Relaxed crystal structures

Cs2VP4O13 (I4mm), relaxed in r2SCAN+U:
{"group": "I4mm", "cell": {"a": 7.317, "c": 13.104}, "sites": [["Cs", "4b", 0, 0.5, 0], ["V", "2a", 0, 0, 0.1447], ["P", "8c", 0.2066, 0.2066, 0.7556], ["O", "2a", 0, 0, 1.0249], ["O", "8c", 0.1854, 0.1854, 0.1789], ["O", "8c", 0.2656, 0.2656, 0.3653], ["O", "8d", 0.241, 0, 0.719]]}
